Relaxed structures from a DFT study of SiClF adsorbed on Si-terminated PtSi(011) (axes b < a < c)

They can include metastable forms and reference structures, such as a clean host or a free molecule. Learned potentials proposed many of the starting structures, and made any amorphous part.

A slab (ClFPt48Si49), relaxed in rev-vdW-DF2 with the first 48 atoms held:
99
Lattice="13.2958 0 0 -5.9615 11.8844 0 0 0 25" pbc="T T F"
Si 6.135 1.099 6
Si 12.101 1.52 6
Si 1.321 4.07 6
Si 7.286 4.491 6
Si -3.494 7.041 6
Si 2.472 7.462 6
Si 4.988 10.012 6
Si -2.342 10.433 6
Pt 3.877 0.831 6.859
Pt 8.06 2.352 6.859
Pt -0.938 3.802 6.859
Pt 3.245 5.323 6.859
Pt 7.544 6.773 6.859
Pt -1.569 8.294 6.859
Pt 2.729 9.744 6.859
Pt 6.912 11.265 6.859
Pt 10.164 0.376 7.21
Pt 1.167 1.826 7.21
Pt 5.35 3.347 7.21
Pt 9.648 4.797 7.21
Pt 0.535 6.318 7.21
Pt 4.834 7.768 7.21
Pt -4.279 9.289 7.21
Pt 0.019 10.739 7.21
Si 7.906 0.108 8.069
Si 10.422 2.658 8.069
Si 3.091 3.079 8.069
Si 5.607 5.629 8.069
Si -1.723 6.051 8.069
Si 0.793 8.601 8.069
Si 6.758 9.022 8.069
Si -4.021 11.572 8.069
Si 4.608 0.151 9.099
Si 7.124 2.701 9.099
Si -0.206 3.122 9.099
Si 2.31 5.672 9.099
Si 8.275 6.093 9.099
Si -2.505 8.643 9.099
Si 3.461 9.065 9.099
Si 5.977 11.615 9.099
Pt 0.567 0.984 9.958
Pt 4.866 2.433 9.958
Pt 9.049 3.955 9.958
Pt 0.051 5.405 9.958
Pt 4.234 6.926 9.958
Pt 8.533 8.376 9.958
Pt -0.58 9.897 9.958
Pt 3.719 11.347 9.958
Pt 6.943 0.502 10.231
Pt 11.171 1.959 10.293
Pt 2.138 3.447 10.267
Pt 6.36 4.937 10.265
Pt -2.673 6.417 10.269
Pt 1.537 7.896 10.264
Pt 5.811 9.383 10.256
Pt -3.271 10.876 10.259
Si 1.717 10.22 11.023
Si 2.835 1.3 11.11
Si 8.944 1.638 11.134
Si -1.971 4.272 11.129
Si 4.129 4.607 11.123
Si 6.524 7.239 11.11
Si 7.794 10.553 11.123
Si -0.692 7.575 11.161
Si -0.48 1.224 12.306
Si 5.526 1.663 12.267
Si 8.069 4.197 12.296
Si 0.693 4.621 12.302
Si 3.227 7.117 12.261
Si 9.228 7.596 12.298
Si -1.603 10.133 12.307
Si 4.382 10.551 12.292
Pt 0.395 11.35 12.879
Pt 1.52 2.433 13.036
Pt 5.733 3.949 13.046
Pt 5.216 8.349 13.009
Pt 2.442 9.287 13.049
Pt 10.041 5.428 13.056
Pt 0.878 6.904 13.104
Pt -3.914 9.897 13.065
Pt 3.559 0.435 13.184
Pt 10.493 0.919 13.168
Pt 7.849 1.912 13.212
Pt -1.268 3.382 13.216
Pt 3.015 4.862 13.207
Pt 7.255 6.362 13.191
Pt 6.681 10.813 13.204
Pt -1.759 7.894 13.295
Si 4.971 6.103 14.148
Si 1.282 0.185 14.161
Si 3.808 2.713 14.156
Si 9.757 3.154 14.184
Si -1.003 5.679 14.178
Si 7.466 8.649 14.152
Si 0.259 9.179 14.174
Si 2.513 11.552 14.161
Si 1.267 10.474 15.925
F 2.083 9.636 17.034
Cl 0.052 11.767 17

A slab (ClFPt48Si49), relaxed in rev-vdW-DF2 with the first 48 atoms held:
99
Lattice="13.2958 0 0 -5.9615 11.8844 0 0 0 25" pbc="T T F"
Si 6.135 1.099 6
Si 12.101 1.52 6
Si 1.321 4.07 6
Si 7.286 4.491 6
Si -3.494 7.041 6
Si 2.472 7.462 6
Si 4.988 10.012 6
Si -2.342 10.433 6
Pt 3.877 0.831 6.859
Pt 8.06 2.352 6.859
Pt -0.938 3.802 6.859
Pt 3.245 5.323 6.859
Pt 7.544 6.773 6.859
Pt -1.569 8.294 6.859
Pt 2.729 9.744 6.859
Pt 6.912 11.265 6.859
Pt 10.164 0.376 7.21
Pt 1.167 1.826 7.21
Pt 5.35 3.347 7.21
Pt 9.648 4.797 7.21
Pt 0.535 6.318 7.21
Pt 4.834 7.768 7.21
Pt -4.279 9.289 7.21
Pt 0.019 10.739 7.21
Si 7.906 0.108 8.069
Si 10.422 2.658 8.069
Si 3.091 3.079 8.069
Si 5.607 5.629 8.069
Si -1.723 6.051 8.069
Si 0.793 8.601 8.069
Si 6.758 9.022 8.069
Si -4.021 11.572 8.069
Si 4.608 0.151 9.099
Si 7.124 2.701 9.099
Si -0.206 3.122 9.099
Si 2.31 5.672 9.099
Si 8.275 6.093 9.099
Si -2.505 8.643 9.099
Si 3.461 9.065 9.099
Si 5.977 11.615 9.099
Pt 0.567 0.984 9.958
Pt 4.866 2.433 9.958
Pt 9.049 3.955 9.958
Pt 0.051 5.405 9.958
Pt 4.234 6.926 9.958
Pt 8.533 8.376 9.958
Pt -0.58 9.897 9.958
Pt 3.719 11.347 9.958
Pt 6.36 4.952 10.23
Pt 6.971 0.477 10.283
Pt 11.166 1.971 10.261
Pt 2.134 3.45 10.288
Pt -2.67 6.41 10.276
Pt 1.549 7.905 10.255
Pt 5.807 9.389 10.264
Pt -3.268 10.887 10.262
Si 2.821 1.304 11.123
Si -1.95 4.263 11.122
Si 4.114 4.638 11.117
Si 6.523 7.244 11.115
Si -0.67 7.567 11.13
Si 1.723 10.203 11.122
Si 7.799 10.552 11.121
Si 8.932 1.654 11.218
Si 5.568 1.601 12.2
Si -0.399 1.221 12.307
Si 8.102 4.162 12.277
Si 0.783 4.58 12.306
Si 3.258 7.146 12.312
Si 9.236 7.567 12.293
Si -1.567 10.098 12.28
Si 4.404 10.559 12.29
Pt 5.784 3.963 12.893
Pt 10.528 0.998 13.039
Pt 0.949 6.895 13.038
Pt 5.239 8.363 13.042
Pt -3.883 9.883 13.023
Pt 0.409 11.303 13.002
Pt 1.588 2.387 13.137
Pt 10.059 5.366 13.066
Pt 3.607 0.402 13.165
Pt -1.185 3.392 13.203
Pt 7.287 6.369 13.184
Pt -1.765 7.809 13.214
Pt 2.46 9.335 13.21
Pt 6.704 10.81 13.204
Pt 3.097 4.837 13.269
Pt 7.754 1.899 13.519
Si 3.965 2.67 14.15
Si 5.022 6.097 14.129
Si 1.329 0.134 14.168
Si 9.815 3.143 14.166
Si -0.944 5.677 14.202
Si 7.513 8.656 14.173
Si 0.174 9.071 14.153
Si 2.721 11.604 14.232
Si 6.097 2.273 15.293
F 6.451 3.552 16.218
Cl 5.936 0.726 16.691

A slab (ClFPt48Si49), relaxed in rev-vdW-DF2 with the first 48 atoms held:
99
Lattice="13.2958 0 0 -5.9615 11.8844 0 0 0 25" pbc="T T F"
Si 6.135 1.099 6
Si 12.101 1.52 6
Si 1.321 4.07 6
Si 7.286 4.491 6
Si -3.494 7.041 6
Si 2.472 7.462 6
Si 4.988 10.012 6
Si -2.342 10.433 6
Pt 3.877 0.831 6.859
Pt 8.06 2.352 6.859
Pt -0.938 3.802 6.859
Pt 3.245 5.323 6.859
Pt 7.544 6.773 6.859
Pt -1.569 8.294 6.859
Pt 2.729 9.744 6.859
Pt 6.912 11.265 6.859
Pt 10.164 0.376 7.21
Pt 1.167 1.826 7.21
Pt 5.35 3.347 7.21
Pt 9.648 4.797 7.21
Pt 0.535 6.318 7.21
Pt 4.834 7.768 7.21
Pt -4.279 9.289 7.21
Pt 0.019 10.739 7.21
Si 7.906 0.108 8.069
Si 10.422 2.658 8.069
Si 3.091 3.079 8.069
Si 5.607 5.629 8.069
Si -1.723 6.051 8.069
Si 0.793 8.601 8.069
Si 6.758 9.022 8.069
Si -4.021 11.572 8.069
Si 4.608 0.151 9.099
Si 7.124 2.701 9.099
Si -0.206 3.122 9.099
Si 2.31 5.672 9.099
Si 8.275 6.093 9.099
Si -2.505 8.643 9.099
Si 3.461 9.065 9.099
Si 5.977 11.615 9.099
Pt 0.567 0.984 9.958
Pt 4.866 2.433 9.958
Pt 9.049 3.955 9.958
Pt 0.051 5.405 9.958
Pt 4.234 6.926 9.958
Pt 8.533 8.376 9.958
Pt -0.58 9.897 9.958
Pt 3.719 11.347 9.958
Pt -2.687 6.446 10.235
Pt 6.956 0.475 10.269
Pt 11.166 1.955 10.263
Pt 2.144 3.441 10.255
Pt 6.358 4.933 10.259
Pt 1.542 7.901 10.293
Pt 5.806 9.389 10.267
Pt -3.269 10.879 10.265
Si -1.954 4.281 11.021
Si 2.857 1.296 11.11
Si 4.127 4.611 11.123
Si 6.503 7.242 11.111
Si -0.685 7.581 11.136
Si 1.696 10.214 11.129
Si 7.797 10.549 11.124
Si 8.937 1.633 11.162
Si -0.437 1.172 12.261
Si 5.563 1.654 12.3
Si 8.029 4.19 12.306
Si 0.715 4.608 12.291
Si 3.189 7.165 12.305
Si 9.196 7.605 12.268
Si -1.558 10.138 12.297
Si 4.361 10.562 12.302
Pt 10.024 5.407 12.894
Pt 1.551 2.406 13.008
Pt -1.225 3.34 13.036
Pt 5.19 8.373 13.036
Pt -3.894 9.892 13.047
Pt 10.508 0.961 13.102
Pt 5.717 3.955 13.065
Pt 0.414 11.369 13.056
Pt 3.59 0.419 13.192
Pt 3.014 4.871 13.205
Pt 7.231 6.378 13.184
Pt 0.865 6.859 13.169
Pt -1.778 7.855 13.217
Pt 2.4 9.322 13.216
Pt 6.683 10.804 13.208
Pt 7.872 1.951 13.297
Si 1.304 0.163 14.151
Si 3.799 2.707 14.153
Si 9.893 3.235 14.178
Si -1.148 5.607 14.159
Si 4.951 6.126 14.158
Si 7.476 8.656 14.155
Si 0.131 9.096 14.186
Si 2.668 11.621 14.177
Si 11.032 4.413 15.933
F 10.167 5.343 16.925
Cl -1.103 3.219 17.17

A slab (ClFPt48Si49), relaxed in rev-vdW-DF2 with the first 48 atoms held:
99
Lattice="13.2958 0 0 -5.9615 11.8844 0 0 0 25" pbc="T T F"
Si 6.135 1.099 6
Si 12.101 1.52 6
Si 1.321 4.07 6
Si 7.286 4.491 6
Si -3.494 7.041 6
Si 2.472 7.462 6
Si 4.988 10.012 6
Si -2.342 10.433 6
Pt 3.877 0.831 6.859
Pt 8.06 2.352 6.859
Pt -0.938 3.802 6.859
Pt 3.245 5.323 6.859
Pt 7.544 6.773 6.859
Pt -1.569 8.294 6.859
Pt 2.729 9.744 6.859
Pt 6.912 11.265 6.859
Pt 10.164 0.376 7.21
Pt 1.167 1.826 7.21
Pt 5.35 3.347 7.21
Pt 9.648 4.797 7.21
Pt 0.535 6.318 7.21
Pt 4.834 7.768 7.21
Pt -4.279 9.289 7.21
Pt 0.019 10.739 7.21
Si 7.906 0.108 8.069
Si 10.422 2.658 8.069
Si 3.091 3.079 8.069
Si 5.607 5.629 8.069
Si -1.723 6.051 8.069
Si 0.793 8.601 8.069
Si 6.758 9.022 8.069
Si -4.021 11.572 8.069
Si 4.608 0.151 9.099
Si 7.124 2.701 9.099
Si -0.206 3.122 9.099
Si 2.31 5.672 9.099
Si 8.275 6.093 9.099
Si -2.505 8.643 9.099
Si 3.461 9.065 9.099
Si 5.977 11.615 9.099
Pt 0.567 0.984 9.958
Pt 4.866 2.433 9.958
Pt 9.049 3.955 9.958
Pt 0.051 5.405 9.958
Pt 4.234 6.926 9.958
Pt 8.533 8.376 9.958
Pt -0.58 9.897 9.958
Pt 3.719 11.347 9.958
Pt -3.268 10.894 10.228
Pt 6.959 0.468 10.276
Pt 11.177 1.963 10.255
Pt 2.139 3.447 10.264
Pt 6.361 4.944 10.261
Pt -2.658 6.419 10.287
Pt 1.537 7.913 10.261
Pt 5.801 9.393 10.288
Si 2.856 1.302 11.115
Si 8.959 1.624 11.13
Si -1.944 4.261 11.123
Si 4.132 4.609 11.121
Si 6.489 7.246 11.123
Si 1.718 10.206 11.121
Si 7.78 10.582 11.117
Si -0.697 7.597 11.219
Si 9.236 7.542 12.201
Si -0.408 1.204 12.312
Si 5.569 1.624 12.293
Si 8.063 4.156 12.279
Si 0.739 4.616 12.288
Si 3.269 7.162 12.306
Si -1.526 10.103 12.28
Si 4.452 10.523 12.307
Pt -3.845 9.904 12.884
Pt 10.579 0.954 13.04
Pt 1.572 2.421 13.043
Pt 5.746 3.94 13.023
Pt 10.037 5.359 13.01
Pt 0.901 6.939 13.036
Pt 5.256 8.329 13.136
Pt 0.431 11.308 13.066
Pt 3.619 0.427 13.185
Pt 7.865 1.865 13.214
Pt -1.204 3.394 13.211
Pt 3.039 4.867 13.204
Pt 7.275 6.345 13.166
Pt 2.483 9.334 13.201
Pt 6.765 10.779 13.274
Pt -1.875 7.838 13.525
Si 1.355 0.155 14.131
Si 9.804 3.128 14.149
Si 3.848 2.713 14.175
Si -0.939 5.663 14.233
Si 4.995 6.076 14.166
Si 7.632 8.616 14.152
Si 0.188 9.084 14.168
Si 2.724 11.617 14.204
Si -3.544 8.172 15.292
F 9.618 6.882 16.259
Cl -3.112 9.713 16.626

A slab (ClFPt48Si49), relaxed in rev-vdW-DF2 with the first 48 atoms held:
99
Lattice="13.2958 0 0 -5.9615 11.8844 0 0 0 25" pbc="T T F"
Si 6.135 1.099 6
Si 12.101 1.52 6
Si 1.321 4.07 6
Si 7.286 4.491 6
Si -3.494 7.041 6
Si 2.472 7.462 6
Si 4.988 10.012 6
Si -2.342 10.433 6
Pt 3.877 0.831 6.859
Pt 8.06 2.352 6.859
Pt -0.938 3.802 6.859
Pt 3.245 5.323 6.859
Pt 7.544 6.773 6.859
Pt -1.569 8.294 6.859
Pt 2.729 9.744 6.859
Pt 6.912 11.265 6.859
Pt 10.164 0.376 7.21
Pt 1.167 1.826 7.21
Pt 5.35 3.347 7.21
Pt 9.648 4.797 7.21
Pt 0.535 6.318 7.21
Pt 4.834 7.768 7.21
Pt -4.279 9.289 7.21
Pt 0.019 10.739 7.21
Si 7.906 0.108 8.069
Si 10.422 2.658 8.069
Si 3.091 3.079 8.069
Si 5.607 5.629 8.069
Si -1.723 6.051 8.069
Si 0.793 8.601 8.069
Si 6.758 9.022 8.069
Si -4.021 11.572 8.069
Si 4.608 0.151 9.099
Si 7.124 2.701 9.099
Si -0.206 3.122 9.099
Si 2.31 5.672 9.099
Si 8.275 6.093 9.099
Si -2.505 8.643 9.099
Si 3.461 9.065 9.099
Si 5.977 11.615 9.099
Pt 0.567 0.984 9.958
Pt 4.866 2.433 9.958
Pt 9.049 3.955 9.958
Pt 0.051 5.405 9.958
Pt 4.234 6.926 9.958
Pt 8.533 8.376 9.958
Pt -0.58 9.897 9.958
Pt 3.719 11.347 9.958
Pt 2.138 3.446 10.249
Pt 6.951 0.468 10.251
Pt 11.174 1.975 10.273
Pt 6.363 4.941 10.262
Pt -2.677 6.414 10.271
Pt 1.545 7.912 10.278
Pt 5.806 9.386 10.266
Pt -3.267 10.884 10.264
Si 2.85 1.303 11.114
Si 8.931 1.644 11.118
Si 4.127 4.614 11.113
Si 6.509 7.243 11.118
Si -0.693 7.591 11.12
Si 1.693 10.216 11.131
Si 7.798 10.551 11.118
Si -1.956 4.274 11.161
Si -0.442 1.199 12.286
Si 5.539 1.66 12.291
Si 8.059 4.216 12.279
Si 0.683 4.61 12.294
Si 3.217 7.167 12.287
Si 9.212 7.584 12.271
Si -1.568 10.169 12.276
Si 4.375 10.534 12.289
Pt 10.516 0.953 13.015
Pt 1.554 2.414 12.991
Pt 5.722 3.974 13.039
Pt 5.213 8.358 13.043
Pt -3.901 9.894 13.039
Pt 0.41 11.366 13.044
Pt 10.066 5.412 13.081
Pt 0.876 6.911 13.065
Pt 3.582 0.432 13.2
Pt 7.836 1.924 13.208
Pt 3.01 4.878 13.186
Pt 7.263 6.377 13.192
Pt -1.796 7.92 13.213
Pt 2.414 9.324 13.207
Pt 6.683 10.795 13.194
Pt -1.219 3.325 13.316
Si 1.296 0.155 14.145
Si 3.821 2.727 14.142
Si 9.741 3.175 14.136
Si -1.029 5.861 14.233
Si 4.963 6.116 14.154
Si 7.494 8.661 14.168
Si 0.149 9.126 14.188
Si 2.667 11.632 14.164
Si -0.72 3.977 15.581
Cl 1.056 3.662 16.578
F -1.841 3.777 16.722
